Relaxed structures from a DFT study of O at the Σ17 (530)[001] symmetric tilt grain boundary in bcc Mo

They can include metastable forms and reference structures, such as a clean host or a free molecule. Learned potentials proposed many of the starting structures, and made any amorphous part.

A slab (Mo144O), relaxed in r2SCAN with the first 24 atoms held:
145
Lattice="9.4523 0 0 4.7262 9.186 0 0 0 38.2" pbc="T T F"
Mo 6.023 6.921 17.161
Mo 9.173 6.921 17.161
Mo 12.324 6.921 17.161
Mo 4.504 4.785 17.497
Mo 7.655 4.785 17.497
Mo 10.805 4.785 17.497
Mo 2.467 2.535 18.453
Mo 5.617 2.535 18.453
Mo 8.768 2.535 18.453
Mo 0.922 0.34 18.576
Mo 4.073 0.34 18.576
Mo 7.224 0.34 18.576
Mo 3.309 4.919 19.626
Mo 6.46 4.919 19.626
Mo 9.611 4.919 19.626
Mo 4.865 7.111 19.786
Mo 8.016 7.111 19.786
Mo 11.166 7.111 19.786
Mo 2.136 0.156 20.697
Mo 5.287 0.156 20.697
Mo 8.438 0.156 20.697
Mo 3.657 2.296 21.05
Mo 6.808 2.296 21.05
Mo 9.958 2.296 21.05
Mo 4.35 4.057 6.492
Mo 7.501 4.057 6.492
Mo 10.651 4.057 6.492
Mo 2.77 2.099 6.912
Mo 5.921 2.099 6.912
Mo 9.071 2.099 6.912
Mo 5.919 9.106 7.47
Mo 9.07 9.106 7.47
Mo 12.22 9.106 7.47
Mo 4.342 6.978 7.934
Mo 7.493 6.978 7.934
Mo 10.644 6.978 7.934
Mo 2.77 4.777 8.415
Mo 5.921 4.777 8.415
Mo 9.071 4.777 8.415
Mo 4.346 2.585 9.036
Mo 7.497 2.585 9.036
Mo 10.648 2.585 9.036
Mo 2.768 0.432 9.539
Mo 5.918 0.432 9.539
Mo 9.069 0.432 9.539
Mo 5.92 7.447 10.055
Mo 9.071 7.447 10.055
Mo 12.222 7.447 10.055
Mo 4.348 5.301 10.603
Mo 7.499 5.301 10.603
Mo 10.65 5.301 10.603
Mo 2.769 3.143 11.17
Mo 5.919 3.143 11.17
Mo 9.07 3.143 11.17
Mo 1.193 0.973 11.714
Mo 4.344 0.973 11.714
Mo 7.495 0.973 11.714
Mo 4.345 8.009 12.229
Mo 7.495 8.009 12.229
Mo 10.646 8.009 12.229
Mo 5.924 5.856 12.776
Mo 9.075 5.856 12.776
Mo 12.226 5.856 12.776
Mo 4.347 3.684 13.319
Mo 7.498 3.684 13.319
Mo 10.648 3.684 13.319
Mo 2.764 1.528 13.872
Mo 5.915 1.528 13.872
Mo 9.066 1.529 13.871
Mo 5.918 8.548 14.402
Mo 9.068 8.548 14.402
Mo 12.219 8.548 14.402
Mo 4.372 6.405 14.927
Mo 7.523 6.406 14.927
Mo 10.674 6.405 14.927
Mo 2.801 4.208 15.452
Mo 5.952 4.208 15.452
Mo 9.102 4.208 15.452
Mo 1.13 2.083 16.062
Mo 4.281 2.083 16.062
Mo 7.432 2.083 16.062
Mo 7.426 9.074 16.516
Mo 10.576 9.074 16.516
Mo 13.727 9.074 16.515
Mo 5.075 4.44 21.68
Mo 8.225 4.441 21.68
Mo 11.376 4.441 21.68
Mo 6.655 6.64 22.149
Mo 9.806 6.641 22.149
Mo 3.505 6.64 22.151
Mo 5.167 8.766 22.745
Mo 8.317 8.767 22.748
Mo 11.467 8.767 22.744
Mo 2.014 1.774 23.277
Mo 5.164 1.774 23.278
Mo 8.315 1.774 23.276
Mo 3.563 3.918 23.801
Mo 6.713 3.92 23.799
Mo 9.865 3.919 23.8
Mo 5.135 6.082 24.327
Mo 8.286 6.083 24.331
Mo 11.436 6.083 24.328
Mo 6.719 8.239 24.887
Mo 9.868 8.239 24.887
Mo 13.02 8.24 24.89
Mo 3.57 1.227 25.427
Mo 6.719 1.228 25.424
Mo 9.873 1.227 25.424
Mo 1.991 3.382 25.973
Mo 5.139 3.381 25.974
Mo 8.291 3.379 25.973
Mo 3.565 5.53 26.494
Mo 6.716 5.533 26.494
Mo 9.867 5.533 26.494
Mo 5.139 7.695 27.026
Mo 8.291 7.698 27.038
Mo 11.443 7.696 27.026
Mo 1.992 0.67 27.593
Mo 5.15 0.67 27.593
Mo 8.297 0.663 27.6
Mo 3.566 2.813 28.15
Mo 6.713 2.826 28.144
Mo 9.87 2.825 28.145
Mo 5.138 4.984 28.667
Mo 8.292 4.997 28.663
Mo 11.444 4.984 28.666
Mo 6.717 7.147 29.197
Mo 9.873 7.147 29.197
Mo 13.021 7.143 29.177
Mo 3.566 0.142 29.786
Mo 0.406 0.167 29.767
Mo 6.729 0.168 29.769
Mo 1.984 2.333 30.279
Mo 5.149 2.329 30.279
Mo 8.292 2.364 30.261
Mo 3.568 4.447 30.734
Mo 6.716 4.472 30.745
Mo 9.873 4.472 30.748
Mo 8.294 6.59 31.307
Mo 5.153 6.676 31.266
Mo 11.439 6.674 31.264
Mo 13.026 8.716 31.672
Mo 6.729 8.633 31.788
Mo 9.872 8.638 31.786
O 8.3 8.052 32.877

A slab (Mo144O), relaxed in r2SCAN with the first 24 atoms held:
145
Lattice="9.4523 0 0 4.7262 9.186 0 0 0 38.2" pbc="T T F"
Mo 6.023 6.921 17.161
Mo 9.173 6.921 17.161
Mo 12.324 6.921 17.161
Mo 4.504 4.785 17.497
Mo 7.655 4.785 17.497
Mo 10.805 4.785 17.497
Mo 2.467 2.535 18.453
Mo 5.617 2.535 18.453
Mo 8.768 2.535 18.453
Mo 0.922 0.34 18.576
Mo 4.073 0.34 18.576
Mo 7.224 0.34 18.576
Mo 3.309 4.919 19.626
Mo 6.46 4.919 19.626
Mo 9.611 4.919 19.626
Mo 4.865 7.111 19.786
Mo 8.016 7.111 19.786
Mo 11.166 7.111 19.786
Mo 2.136 0.156 20.697
Mo 5.287 0.156 20.697
Mo 8.438 0.156 20.697
Mo 3.657 2.296 21.05
Mo 6.808 2.296 21.05
Mo 9.958 2.296 21.05
Mo 4.346 4.058 6.492
Mo 7.496 4.057 6.492
Mo 10.647 4.058 6.492
Mo 2.765 2.1 6.912
Mo 5.916 2.1 6.912
Mo 9.067 2.1 6.912
Mo 5.915 9.107 7.471
Mo 9.065 9.107 7.471
Mo 12.216 9.107 7.471
Mo 4.338 6.978 7.934
Mo 7.488 6.978 7.934
Mo 10.639 6.978 7.934
Mo 2.765 4.777 8.415
Mo 5.916 4.778 8.415
Mo 9.067 4.777 8.415
Mo 4.342 2.585 9.036
Mo 7.492 2.585 9.036
Mo 10.643 2.585 9.036
Mo 2.763 0.432 9.54
Mo 5.914 0.432 9.54
Mo 9.065 0.432 9.54
Mo 5.916 7.447 10.055
Mo 9.066 7.447 10.055
Mo 12.217 7.447 10.055
Mo 4.344 5.301 10.603
Mo 7.495 5.301 10.603
Mo 10.646 5.301 10.603
Mo 2.765 3.144 11.171
Mo 5.915 3.144 11.171
Mo 9.066 3.144 11.171
Mo 1.189 0.974 11.714
Mo 4.34 0.974 11.714
Mo 7.491 0.974 11.714
Mo 4.341 8.009 12.229
Mo 7.492 8.009 12.229
Mo 10.642 8.009 12.23
Mo 5.921 5.856 12.776
Mo 9.072 5.856 12.776
Mo 12.223 5.856 12.776
Mo 4.344 3.685 13.319
Mo 7.495 3.685 13.319
Mo 10.646 3.685 13.319
Mo 2.762 1.529 13.872
Mo 5.912 1.529 13.872
Mo 9.063 1.529 13.872
Mo 5.915 8.548 14.402
Mo 9.066 8.548 14.403
Mo 12.217 8.548 14.402
Mo 4.37 6.406 14.927
Mo 7.521 6.406 14.927
Mo 10.671 6.405 14.927
Mo 2.799 4.208 15.452
Mo 5.95 4.208 15.452
Mo 9.101 4.208 15.452
Mo 1.129 2.083 16.062
Mo 4.28 2.083 16.061
Mo 7.431 2.083 16.062
Mo 7.424 9.075 16.515
Mo 10.575 9.075 16.515
Mo 13.726 9.075 16.515
Mo 5.075 4.443 21.681
Mo 8.226 4.443 21.68
Mo 11.376 4.442 21.681
Mo 3.505 6.641 22.147
Mo 6.657 6.641 22.148
Mo 9.807 6.641 22.15
Mo 5.168 8.768 22.747
Mo 8.318 8.77 22.745
Mo 11.469 8.768 22.745
Mo 2.016 1.777 23.277
Mo 5.167 1.777 23.276
Mo 8.316 1.776 23.277
Mo 3.565 3.922 23.799
Mo 6.716 3.922 23.799
Mo 9.866 3.922 23.8
Mo 5.139 6.085 24.332
Mo 8.289 6.088 24.329
Mo 11.44 6.087 24.33
Mo 6.72 8.242 24.885
Mo 9.872 8.244 24.889
Mo 13.023 8.241 24.885
Mo 3.574 1.231 25.428
Mo 6.724 1.231 25.427
Mo 9.875 1.228 25.422
Mo 1.992 3.386 25.971
Mo 5.144 3.381 25.97
Mo 8.296 3.386 25.971
Mo 3.567 5.538 26.497
Mo 6.722 5.537 26.497
Mo 9.871 5.539 26.495
Mo 5.144 7.704 27.034
Mo 8.296 7.704 27.038
Mo 11.444 7.703 27.037
Mo 2.007 0.673 27.582
Mo 5.148 0.669 27.6
Mo 8.293 0.673 27.582
Mo 3.567 2.829 28.149
Mo 6.725 2.828 28.149
Mo 9.872 2.819 28.14
Mo 5.145 4.993 28.654
Mo 8.298 4.991 28.67
Mo 11.442 4.991 28.668
Mo 6.735 7.158 29.195
Mo 9.873 7.153 29.189
Mo 13.012 7.158 29.194
Mo 0.422 0.154 29.748
Mo 3.586 0.166 29.787
Mo 6.711 0.166 29.782
Mo 2.003 2.32 30.262
Mo 8.287 2.318 30.263
Mo 5.147 2.386 30.267
Mo 3.557 4.449 30.743
Mo 6.736 4.448 30.744
Mo 9.872 4.481 30.72
Mo 5.147 6.574 31.203
Mo 8.286 6.681 31.289
Mo 11.461 6.679 31.288
Mo 9.879 8.65 31.706
Mo 6.598 8.706 31.818
Mo 13.154 8.71 31.819
O 5.148 9.077 33.03

A slab (Mo144O), relaxed in r2SCAN with the first 24 atoms held:
145
Lattice="9.4523 0 0 4.7262 9.186 0 0 0 38.2" pbc="T T F"
Mo 6.023 6.921 17.161
Mo 9.173 6.921 17.161
Mo 12.324 6.921 17.161
Mo 4.504 4.785 17.497
Mo 7.655 4.785 17.497
Mo 10.805 4.785 17.497
Mo 2.467 2.535 18.453
Mo 5.617 2.535 18.453
Mo 8.768 2.535 18.453
Mo 0.922 0.34 18.576
Mo 4.073 0.34 18.576
Mo 7.224 0.34 18.576
Mo 3.309 4.919 19.626
Mo 6.46 4.919 19.626
Mo 9.611 4.919 19.626
Mo 4.865 7.111 19.786
Mo 8.016 7.111 19.786
Mo 11.166 7.111 19.786
Mo 2.136 0.156 20.697
Mo 5.287 0.156 20.697
Mo 8.438 0.156 20.697
Mo 3.657 2.296 21.05
Mo 6.808 2.296 21.05
Mo 9.958 2.296 21.05
Mo 4.355 4.057 6.492
Mo 7.505 4.058 6.492
Mo 10.656 4.058 6.492
Mo 2.774 2.1 6.912
Mo 5.925 2.1 6.912
Mo 9.076 2.1 6.912
Mo 5.923 9.107 7.471
Mo 9.074 9.107 7.471
Mo 12.225 9.107 7.471
Mo 4.346 6.978 7.934
Mo 7.497 6.978 7.934
Mo 10.648 6.979 7.934
Mo 2.773 4.778 8.415
Mo 5.924 4.778 8.416
Mo 9.075 4.778 8.415
Mo 4.35 2.586 9.036
Mo 7.501 2.586 9.036
Mo 10.651 2.586 9.036
Mo 2.771 0.433 9.539
Mo 5.922 0.433 9.539
Mo 9.072 0.433 9.539
Mo 5.923 7.447 10.055
Mo 9.074 7.447 10.055
Mo 12.225 7.447 10.055
Mo 4.351 5.301 10.603
Mo 7.502 5.301 10.603
Mo 10.653 5.301 10.603
Mo 2.772 3.144 11.171
Mo 5.922 3.144 11.171
Mo 9.073 3.144 11.171
Mo 1.196 0.974 11.714
Mo 4.347 0.974 11.714
Mo 7.497 0.974 11.714
Mo 4.347 8.009 12.229
Mo 7.498 8.009 12.229
Mo 10.649 8.009 12.229
Mo 5.926 5.857 12.776
Mo 9.077 5.856 12.777
Mo 12.228 5.856 12.777
Mo 4.349 3.685 13.319
Mo 7.5 3.685 13.319
Mo 10.65 3.685 13.319
Mo 2.766 1.529 13.872
Mo 5.917 1.529 13.872
Mo 9.068 1.529 13.872
Mo 5.919 8.549 14.402
Mo 9.07 8.549 14.402
Mo 12.221 8.548 14.402
Mo 4.373 6.406 14.927
Mo 7.524 6.406 14.927
Mo 10.675 6.406 14.928
Mo 2.802 4.209 15.453
Mo 5.953 4.208 15.452
Mo 9.104 4.208 15.452
Mo 1.131 2.083 16.062
Mo 4.282 2.083 16.062
Mo 7.433 2.083 16.062
Mo 7.426 9.075 16.515
Mo 10.577 9.075 16.515
Mo 13.728 9.075 16.515
Mo 5.072 4.441 21.68
Mo 8.223 4.441 21.679
Mo 11.374 4.44 21.681
Mo 3.502 6.639 22.15
Mo 6.653 6.64 22.145
Mo 9.803 6.639 22.15
Mo 5.164 8.767 22.745
Mo 8.315 8.767 22.746
Mo 11.465 8.765 22.746
Mo 2.01 1.773 23.279
Mo 5.161 1.772 23.274
Mo 8.312 1.772 23.276
Mo 3.559 3.918 23.801
Mo 6.71 3.919 23.803
Mo 9.862 3.917 23.801
Mo 5.131 6.083 24.328
Mo 8.284 6.082 24.328
Mo 11.433 6.081 24.33
Mo 6.714 8.235 24.883
Mo 9.866 8.238 24.886
Mo 13.016 8.237 24.887
Mo 3.566 1.226 25.428
Mo 6.716 1.224 25.426
Mo 9.866 1.226 25.428
Mo 1.985 3.381 25.979
Mo 5.136 3.376 25.968
Mo 8.287 3.376 25.97
Mo 3.563 5.526 26.49
Mo 6.71 5.529 26.496
Mo 9.859 5.526 26.491
Mo 5.134 7.698 27.03
Mo 8.288 7.698 27.029
Mo 11.437 7.69 27.038
Mo 1.989 0.666 27.587
Mo 5.142 0.668 27.597
Mo 8.288 0.668 27.597
Mo 6.711 2.82 28.142
Mo 3.568 2.823 28.154
Mo 9.858 2.822 28.153
Mo 5.138 4.979 28.657
Mo 8.282 4.977 28.658
Mo 11.437 4.975 28.678
Mo 6.713 7.132 29.166
Mo 9.869 7.125 29.182
Mo 13.012 7.125 29.182
Mo 0.403 0.137 29.773
Mo 3.569 0.135 29.774
Mo 6.711 0.154 29.764
Mo 1.986 2.242 30.225
Mo 5.134 2.359 30.269
Mo 8.29 2.356 30.271
Mo 6.712 4.457 30.739
Mo 3.528 4.436 30.823
Mo 9.892 4.436 30.822
Mo 5.152 6.663 31.258
Mo 8.272 6.663 31.259
Mo 11.436 6.739 31.33
Mo 6.716 8.62 31.719
Mo 9.845 8.654 31.715
Mo 13.039 8.658 31.712
O 11.436 4.814 32.085

A slab (Mo144O), relaxed in r2SCAN with the first 24 atoms held:
145
Lattice="9.4523 0 0 4.7262 9.186 0 0 0 38.2" pbc="T T F"
Mo 6.023 6.921 17.161
Mo 9.173 6.921 17.161
Mo 12.324 6.921 17.161
Mo 4.504 4.785 17.497
Mo 7.655 4.785 17.497
Mo 10.805 4.785 17.497
Mo 2.467 2.535 18.453
Mo 5.617 2.535 18.453
Mo 8.768 2.535 18.453
Mo 0.922 0.34 18.576
Mo 4.073 0.34 18.576
Mo 7.224 0.34 18.576
Mo 3.309 4.919 19.626
Mo 6.46 4.919 19.626
Mo 9.611 4.919 19.626
Mo 4.865 7.111 19.786
Mo 8.016 7.111 19.786
Mo 11.166 7.111 19.786
Mo 2.136 0.156 20.697
Mo 5.287 0.156 20.697
Mo 8.438 0.156 20.697
Mo 3.657 2.296 21.05
Mo 6.808 2.296 21.05
Mo 9.958 2.296 21.05
Mo 4.352 4.057 6.492
Mo 7.503 4.057 6.492
Mo 10.653 4.058 6.492
Mo 2.772 2.1 6.912
Mo 5.922 2.1 6.912
Mo 9.073 2.1 6.912
Mo 5.921 9.107 7.471
Mo 9.071 9.107 7.471
Mo 12.222 9.107 7.471
Mo 4.344 6.978 7.934
Mo 7.494 6.978 7.934
Mo 10.645 6.978 7.934
Mo 2.771 4.778 8.416
Mo 5.922 4.778 8.416
Mo 9.072 4.778 8.415
Mo 4.347 2.585 9.036
Mo 7.498 2.585 9.036
Mo 10.649 2.585 9.036
Mo 2.768 0.432 9.539
Mo 5.919 0.432 9.54
Mo 9.07 0.432 9.539
Mo 5.921 7.447 10.055
Mo 9.072 7.447 10.055
Mo 12.222 7.447 10.055
Mo 4.349 5.301 10.603
Mo 7.5 5.301 10.603
Mo 10.651 5.301 10.603
Mo 2.769 3.144 11.171
Mo 5.92 3.144 11.171
Mo 9.071 3.144 11.171
Mo 1.194 0.974 11.714
Mo 4.345 0.974 11.714
Mo 7.495 0.974 11.714
Mo 4.345 8.009 12.229
Mo 7.496 8.009 12.229
Mo 10.647 8.009 12.229
Mo 5.925 5.856 12.777
Mo 9.076 5.856 12.777
Mo 12.226 5.856 12.777
Mo 4.347 3.685 13.319
Mo 7.498 3.685 13.319
Mo 10.649 3.685 13.319
Mo 2.765 1.529 13.872
Mo 5.915 1.529 13.872
Mo 9.066 1.529 13.872
Mo 5.918 8.548 14.403
Mo 9.069 8.548 14.402
Mo 12.22 8.548 14.402
Mo 4.372 6.406 14.927
Mo 7.523 6.406 14.927
Mo 10.674 6.406 14.927
Mo 2.801 4.208 15.453
Mo 5.952 4.208 15.453
Mo 9.103 4.208 15.453
Mo 1.131 2.083 16.062
Mo 4.281 2.083 16.062
Mo 7.432 2.083 16.062
Mo 7.426 9.074 16.515
Mo 10.577 9.074 16.516
Mo 13.727 9.075 16.516
Mo 5.072 4.442 21.678
Mo 8.224 4.442 21.678
Mo 11.375 4.442 21.681
Mo 6.653 6.639 22.146
Mo 9.804 6.64 22.15
Mo 3.503 6.64 22.15
Mo 5.164 8.768 22.745
Mo 8.315 8.768 22.746
Mo 11.466 8.766 22.747
Mo 2.011 1.774 23.278
Mo 5.162 1.773 23.273
Mo 8.314 1.773 23.273
Mo 3.56 3.917 23.802
Mo 6.712 3.918 23.804
Mo 9.865 3.918 23.802
Mo 5.132 6.086 24.328
Mo 8.287 6.085 24.328
Mo 11.435 6.084 24.331
Mo 6.715 8.235 24.884
Mo 9.867 8.239 24.885
Mo 13.016 8.24 24.886
Mo 3.567 1.228 25.428
Mo 6.718 1.225 25.428
Mo 9.868 1.228 25.427
Mo 1.988 3.38 25.981
Mo 5.139 3.378 25.963
Mo 8.289 3.378 25.965
Mo 3.566 5.529 26.49
Mo 6.713 5.524 26.495
Mo 9.861 5.529 26.491
Mo 5.138 7.703 27.03
Mo 8.29 7.702 27.03
Mo 11.439 7.694 27.037
Mo 1.992 0.665 27.592
Mo 5.143 0.666 27.594
Mo 8.292 0.667 27.594
Mo 6.716 2.821 28.148
Mo 3.568 2.83 28.161
Mo 9.864 2.828 28.158
Mo 5.147 5.005 28.653
Mo 8.282 5.005 28.654
Mo 11.44 4.987 28.683
Mo 6.716 7.143 29.17
Mo 9.863 7.128 29.184
Mo 13.021 7.128 29.184
Mo 0.418 0.15 29.783
Mo 6.714 0.14 29.769
Mo 3.559 0.152 29.785
Mo 5.147 2.37 30.24
Mo 8.281 2.368 30.242
Mo 1.985 2.283 30.256
Mo 6.715 4.498 30.733
Mo 3.561 4.453 30.831
Mo 9.865 4.451 30.832
Mo 5.126 6.65 31.284
Mo 8.307 6.649 31.285
Mo 11.443 6.764 31.33
Mo 6.721 8.63 31.7
Mo 9.874 8.641 31.724
Mo 13.018 8.641 31.725
O 1.989 3.677 31.834

A slab (Mo144O), relaxed in r2SCAN with the first 24 atoms held:
145
Lattice="9.4523 0 0 4.7262 9.186 0 0 0 38.2" pbc="T T F"
Mo 6.023 6.921 17.161
Mo 9.173 6.921 17.161
Mo 12.324 6.921 17.161
Mo 4.504 4.785 17.497
Mo 7.655 4.785 17.497
Mo 10.805 4.785 17.497
Mo 2.467 2.535 18.453
Mo 5.617 2.535 18.453
Mo 8.768 2.535 18.453
Mo 0.922 0.34 18.576
Mo 4.073 0.34 18.576
Mo 7.224 0.34 18.576
Mo 3.309 4.919 19.626
Mo 6.46 4.919 19.626
Mo 9.611 4.919 19.626
Mo 4.865 7.111 19.786
Mo 8.016 7.111 19.786
Mo 11.166 7.111 19.786
Mo 2.136 0.156 20.697
Mo 5.287 0.156 20.697
Mo 8.438 0.156 20.697
Mo 3.657 2.296 21.05
Mo 6.808 2.296 21.05
Mo 9.958 2.296 21.05
Mo 7.524 4.033 6.492
Mo 10.645 4.039 6.494
Mo 4.359 4.095 6.506
O 9.083 7.381 6.591
Mo 2.78 2.107 6.917
Mo 5.933 2.107 6.915
Mo 9.084 2.091 6.885
Mo 4.355 0.011 7.41
Mo 5.924 9.117 7.491
Mo 12.238 9.119 7.494
Mo 7.524 6.927 7.864
Mo 10.635 6.931 7.863
Mo 4.352 6.959 7.955
Mo 9.082 4.7 8.44
Mo 2.777 4.782 8.422
Mo 5.933 4.781 8.422
Mo 7.498 2.578 9.042
Mo 10.664 2.577 9.042
Mo 4.355 2.598 9.057
Mo 2.776 0.418 9.522
Mo 5.928 0.418 9.522
Mo 9.079 0.426 9.532
Mo 9.08 7.437 10.028
Mo 5.927 7.436 10.066
Mo 12.234 7.438 10.068
Mo 4.356 5.302 10.61
Mo 7.5 5.303 10.598
Mo 10.664 5.304 10.596
Mo 2.775 3.139 11.172
Mo 5.927 3.141 11.172
Mo 9.077 3.137 11.179
Mo 1.199 0.977 11.719
Mo 4.35 0.963 11.71
Mo 7.502 0.977 11.719
Mo 4.35 8.012 12.221
Mo 7.499 8.008 12.225
Mo 10.654 8.008 12.226
Mo 5.93 5.851 12.781
Mo 9.08 5.86 12.768
Mo 12.23 5.851 12.782
Mo 4.352 3.682 13.32
Mo 7.504 3.686 13.32
Mo 10.654 3.686 13.32
Mo 2.769 1.527 13.869
Mo 5.92 1.526 13.869
Mo 9.072 1.525 13.873
Mo 5.923 8.547 14.402
Mo 9.072 8.546 14.402
Mo 12.221 8.547 14.402
Mo 4.375 6.406 14.923
Mo 7.528 6.405 14.926
Mo 10.676 6.406 14.926
Mo 2.805 4.205 15.455
Mo 5.954 4.205 15.455
Mo 9.105 4.207 15.451
Mo 1.134 2.083 16.063
Mo 4.285 2.082 16.061
Mo 7.435 2.083 16.064
Mo 7.426 9.075 16.512
Mo 10.578 9.075 16.513
Mo 13.728 9.074 16.516
Mo 5.073 4.443 21.681
Mo 8.223 4.443 21.68
Mo 11.374 4.443 21.68
Mo 3.501 6.641 22.148
Mo 6.652 6.641 22.148
Mo 9.803 6.642 22.148
Mo 5.164 8.768 22.748
Mo 8.314 8.768 22.747
Mo 11.465 8.768 22.748
Mo 2.009 1.776 23.276
Mo 5.16 1.776 23.276
Mo 8.311 1.776 23.276
Mo 3.559 3.92 23.8
Mo 6.71 3.92 23.8
Mo 9.86 3.92 23.8
Mo 5.131 6.086 24.33
Mo 8.282 6.087 24.33
Mo 11.433 6.086 24.33
Mo 6.713 8.243 24.885
Mo 9.864 8.243 24.885
Mo 13.015 8.243 24.885
Mo 3.564 1.228 25.427
Mo 6.714 1.228 25.427
Mo 9.865 1.228 25.427
Mo 1.984 3.382 25.973
Mo 5.135 3.382 25.973
Mo 8.286 3.382 25.973
Mo 3.558 5.532 26.489
Mo 6.709 5.532 26.489
Mo 9.86 5.532 26.489
Mo 5.133 7.702 27.033
Mo 8.284 7.702 27.032
Mo 11.435 7.702 27.032
Mo 1.987 0.674 27.6
Mo 5.138 0.674 27.6
Mo 8.289 0.674 27.6
Mo 3.559 2.82 28.148
Mo 6.709 2.82 28.148
Mo 9.86 2.82 28.148
Mo 5.133 4.992 28.664
Mo 8.283 4.992 28.664
Mo 11.434 4.992 28.664
Mo 6.711 7.144 29.167
Mo 9.862 7.144 29.167
Mo 13.012 7.144 29.167
Mo 0.408 0.151 29.788
Mo 3.559 0.151 29.788
Mo 6.71 0.151 29.788
Mo 1.98 2.352 30.268
Mo 5.131 2.352 30.268
Mo 8.282 2.352 30.268
Mo 3.558 4.481 30.733
Mo 6.708 4.481 30.733
Mo 9.859 4.481 30.733
Mo 5.134 6.66 31.291
Mo 8.285 6.66 31.291
Mo 11.436 6.66 31.291
Mo 6.715 8.618 31.711
Mo 9.866 8.618 31.711
Mo 13.016 8.618 31.711

A slab (Mo144O), relaxed in r2SCAN with the first 24 atoms held:
145
Lattice="9.4523 0 0 4.7262 9.186 0 0 0 38.2" pbc="T T F"
Mo 6.023 6.921 17.161
Mo 9.173 6.921 17.161
Mo 12.324 6.921 17.161
Mo 4.504 4.785 17.497
Mo 7.655 4.785 17.497
Mo 10.805 4.785 17.497
Mo 2.467 2.535 18.453
Mo 5.617 2.535 18.453
Mo 8.768 2.535 18.453
Mo 0.922 0.34 18.576
Mo 4.073 0.34 18.576
Mo 7.224 0.34 18.576
Mo 3.309 4.919 19.626
Mo 6.46 4.919 19.626
Mo 9.611 4.919 19.626
Mo 4.865 7.111 19.786
Mo 8.016 7.111 19.786
Mo 11.166 7.111 19.786
Mo 2.136 0.156 20.697
Mo 5.287 0.156 20.697
Mo 8.438 0.156 20.697
Mo 3.657 2.296 21.05
Mo 6.808 2.296 21.05
Mo 9.958 2.296 21.05
O 1.202 1.244 5.909
Mo 4.324 4.041 6.458
Mo 7.533 4.034 6.453
Mo 10.649 4.524 6.552
Mo 2.775 2.107 6.861
Mo 5.926 2.129 6.897
Mo 9.077 2.109 6.858
Mo 5.921 9.029 7.434
Mo 9.09 9.127 7.483
Mo 12.21 9.12 7.484
Mo 10.644 6.899 7.888
Mo 4.339 6.98 7.934
Mo 7.504 6.979 7.938
Mo 5.924 4.776 8.405
Mo 2.788 4.77 8.454
Mo 9.057 4.767 8.456
Mo 4.364 2.594 9.039
Mo 7.484 2.591 9.039
Mo 10.651 2.629 8.986
Mo 2.771 0.441 9.512
Mo 5.92 0.422 9.519
Mo 9.073 0.44 9.511
Mo 5.924 7.447 10.057
Mo 9.059 7.447 10.065
Mo 12.238 7.448 10.064
Mo 4.359 5.304 10.619
Mo 7.491 5.302 10.62
Mo 10.654 5.307 10.614
Mo 2.776 3.14 11.171
Mo 5.922 3.133 11.163
Mo 9.067 3.14 11.173
Mo 1.195 0.982 11.69
Mo 4.347 0.974 11.715
Mo 7.495 0.973 11.717
Mo 4.346 8.015 12.227
Mo 7.495 8.014 12.227
Mo 10.648 8.01 12.229
Mo 5.924 5.853 12.776
Mo 9.073 5.856 12.782
Mo 12.228 5.856 12.781
Mo 4.347 3.684 13.322
Mo 7.502 3.684 13.322
Mo 10.651 3.684 13.318
Mo 2.765 1.527 13.868
Mo 5.917 1.528 13.868
Mo 9.069 1.528 13.869
Mo 9.069 8.549 14.401
Mo 12.221 8.547 14.402
Mo 5.919 8.551 14.399
Mo 4.372 6.408 14.928
Mo 7.525 6.407 14.928
Mo 10.674 6.406 14.929
Mo 2.802 4.208 15.451
Mo 5.953 4.206 15.456
Mo 9.103 4.207 15.452
Mo 1.132 2.084 16.062
Mo 4.282 2.083 16.062
Mo 7.433 2.083 16.062
Mo 7.425 9.076 16.513
Mo 10.576 9.076 16.513
Mo 13.728 9.076 16.514
Mo 5.074 4.442 21.68
Mo 8.225 4.442 21.68
Mo 11.376 4.442 21.68
Mo 3.503 6.64 22.147
Mo 6.654 6.64 22.147
Mo 9.804 6.64 22.148
Mo 5.165 8.767 22.747
Mo 8.316 8.767 22.747
Mo 11.467 8.767 22.747
Mo 2.012 1.775 23.276
Mo 5.163 1.774 23.276
Mo 8.313 1.774 23.276
Mo 3.562 3.918 23.8
Mo 6.712 3.919 23.8
Mo 9.863 3.919 23.8
Mo 5.134 6.085 24.33
Mo 8.285 6.085 24.33
Mo 11.436 6.084 24.33
Mo 6.717 8.241 24.885
Mo 9.868 8.241 24.885
Mo 13.019 8.241 24.885
Mo 3.567 1.226 25.427
Mo 6.718 1.226 25.427
Mo 9.869 1.226 25.427
Mo 1.988 3.38 25.973
Mo 5.139 3.38 25.973
Mo 8.29 3.38 25.973
Mo 3.563 5.53 26.489
Mo 6.714 5.53 26.489
Mo 9.865 5.53 26.489
Mo 5.138 7.7 27.033
Mo 8.289 7.7 27.033
Mo 11.44 7.7 27.032
Mo 1.992 0.671 27.6
Mo 5.143 0.671 27.6
Mo 8.294 0.672 27.6
Mo 3.564 2.817 28.148
Mo 6.715 2.817 28.148
Mo 9.866 2.817 28.148
Mo 5.138 4.989 28.664
Mo 8.289 4.989 28.664
Mo 11.44 4.989 28.664
Mo 6.717 7.141 29.167
Mo 9.867 7.141 29.167
Mo 13.018 7.141 29.167
Mo 0.414 0.148 29.788
Mo 3.565 0.148 29.788
Mo 6.716 0.148 29.788
Mo 1.987 2.349 30.269
Mo 5.138 2.348 30.269
Mo 8.289 2.349 30.269
Mo 3.564 4.477 30.733
Mo 6.715 4.477 30.733
Mo 9.866 4.477 30.733
Mo 5.141 6.656 31.291
Mo 8.292 6.656 31.291
Mo 11.442 6.656 31.291
Mo 6.723 8.614 31.711
Mo 9.873 8.614 31.711
Mo 13.024 8.614 31.711
